Relaxed structures: Fm-3m YP(100) on Fm-3m CaS(100)

5 cells of YP(100) on 5 of CaS(100), with [03-1] along [01-3]; the film is strained by +0.3% and +0.3% in the plane and +0.2% along its normal. The learned potential PET-MAD placed the film on the substrate, for up to three pairs of terminations. DFT then relaxed up to 6 Å on each side of the interface, with the rest of the substrate held and the rest of the film rigid, and the same atoms of each slab alone.

The interface (35 Ca, 25 P, 35 S and 25 Y atoms), relaxed in r2SCAN+rVV10:
120
Lattice="4.0193 8.0386 0 -8.0386 4.0193 0 0 0 44.8" pbc="T T F"
S -2.006 2.008 6.576
S -6.026 6.027 6.576
S -2.006 6.027 6.576
S 2.013 6.027 6.576
S -2.006 10.046 6.576
Ca -4.016 4.017 6.657
Ca 0.003 4.017 6.657
Ca -4.016 8.036 6.657
Ca 0.003 8.036 6.657
Ca -4.016 12.055 6.657
Ca -2.007 2.009 9.416
Ca -6.027 6.028 9.416
Ca -2.007 6.028 9.416
Ca 2.012 6.028 9.416
Ca -2.007 10.047 9.416
S 0 -0.001 9.45
S -4.019 4.019 9.45
S 0 4.019 9.45
S -4.019 8.038 9.45
S 0 8.038 9.45
Ca 0 0 12.273
S -2.01 2.01 12.273
Ca -4.019 4.019 12.273
Ca 0 4.019 12.273
S -6.029 6.029 12.273
S -2.01 6.029 12.273
S 2.01 6.029 12.273
Ca -4.019 8.039 12.273
Ca 0 8.039 12.273
S -2.01 10.048 12.273
S 0 0 15.115
Ca -2.01 2.01 15.115
S -4.019 4.019 15.115
S 0 4.019 15.115
Ca -6.029 6.029 15.115
Ca -2.01 6.029 15.115
Ca 2.01 6.029 15.115
S -4.019 8.039 15.115
S 0 8.039 15.115
Ca -2.01 10.048 15.115
Ca 0 0 17.957
S -2.01 2.01 17.957
Ca -4.019 4.019 17.957
Ca 0 4.019 17.957
S -6.029 6.029 17.957
S -2.01 6.029 17.957
S 2.01 6.029 17.957
Ca -4.019 8.039 17.957
Ca 0 8.039 17.957
S -2.01 10.048 17.957
Ca -1.991 2.023 20.797
S -4.045 4.008 20.79
S 0.009 4.016 20.77
Ca -6.036 6.049 20.804
Ca -1.999 5.999 20.799
Ca 1.979 6.021 20.808
S -4.003 8.056 20.796
S -0.011 8.055 20.792
Ca -2.001 10.045 20.785
S -4.006 12.031 20.796
S -1.947 2.011 23.583
Ca -4.076 4.052 23.584
S -2.019 5.949 23.587
S -6.012 6.088 23.626
S 1.93 6.052 23.645
Ca -3.955 8.018 23.558
Ca 0.027 8.091 23.582
Ca -4.049 11.994 23.556
Ca 0.009 4.003 23.683
S -1.993 10.033 23.785
P 0.182 3.876 26.841
Y -1.832 9.907 26.804
P -5.391 4.653 26.858
P -2.249 7.124 26.871
P 0.965 9.457 26.866
P -4.603 10.335 26.863
Y -0.238 1.085 27.025
Y -2.6 4.305 26.985
Y 0.641 6.668 26.96
Y -5.055 7.448 27.006
P -0.21 1.066 29.735
Y 0.191 3.881 29.726
P -2.614 4.275 29.727
Y -5.428 4.647 29.713
P 0.599 6.677 29.723
Y -2.212 7.112 29.711
P -5.041 7.485 29.731
Y 0.966 9.495 29.71
P -1.818 9.903 29.718
Y -4.609 10.3 29.714
Y -0.209 1.058 32.555
P 0.193 3.872 32.555
Y -2.621 4.274 32.555
P -5.434 4.676 32.555
Y 0.595 6.685 32.555
P -2.219 7.087 32.555
Y -5.032 7.489 32.555
P 0.997 9.499 32.555
Y -1.817 9.901 32.555
P -4.63 10.303 32.555
P -0.209 1.06 35.371
Y 0.195 3.872 35.399
P -2.621 4.275 35.371
Y -5.432 4.676 35.399
P 0.595 6.687 35.371
Y -2.217 7.087 35.399
P -5.032 7.49 35.371
Y 0.999 9.499 35.399
P -1.817 9.902 35.371
Y -4.628 10.303 35.399
Y -0.207 1.058 38.122
Y -2.618 4.274 38.122
Y 0.597 6.685 38.122
Y -5.03 7.489 38.122
Y -1.814 9.901 38.122
P 0.197 3.873 38.242
P -5.43 4.677 38.242
P -2.215 7.088 38.242
P 1.001 9.5 38.242
P -4.626 10.304 38.242

The strained slab of Fm-3m YP(100) alone (25 P and 25 Y atoms), relaxed in r2SCAN+rVV10:
50
Lattice="4.0193 8.0386 0 -8.0386 4.0193 0 0 0 25.6" pbc="T T F"
P 0.197 3.869 7.112
P -5.43 4.673 7.112
P -2.215 7.084 7.112
P 1.001 9.496 7.112
P -4.626 10.3 7.112
Y -0.206 1.054 7.232
Y -2.618 4.27 7.232
Y 0.597 6.681 7.232
Y -5.029 7.485 7.232
Y -1.814 9.897 7.232
P -0.209 1.056 9.982
Y 0.194 3.868 9.956
P -2.62 4.271 9.982
Y -5.433 4.671 9.956
P 0.595 6.683 9.982
Y -2.217 7.083 9.956
P -5.032 7.487 9.982
Y 0.998 9.495 9.956
P -1.816 9.898 9.982
Y -4.629 10.298 9.956
Y -0.208 1.055 12.801
P 0.194 3.869 12.801
Y -2.619 4.271 12.801
P -5.433 4.673 12.801
Y 0.596 6.682 12.801
P -2.217 7.084 12.801
Y -5.031 7.486 12.801
P 0.998 9.496 12.801
Y -1.816 9.898 12.801
P -4.629 10.3 12.801
P -0.208 1.056 15.617
Y 0.196 3.869 15.644
P -2.619 4.272 15.617
Y -5.431 4.672 15.644
P 0.596 6.683 15.617
Y -2.215 7.084 15.644
P -5.031 7.487 15.617
Y 1 9.496 15.644
P -1.816 9.899 15.617
Y -4.627 10.299 15.644
Y -0.205 1.055 18.368
Y -2.617 4.271 18.368
Y 0.599 6.682 18.368
Y -5.028 7.486 18.368
Y -1.813 9.898 18.368
P 0.198 3.869 18.488
P -5.429 4.673 18.488
P -2.213 7.085 18.488
P 1.002 9.496 18.488
P -4.625 10.3 18.488
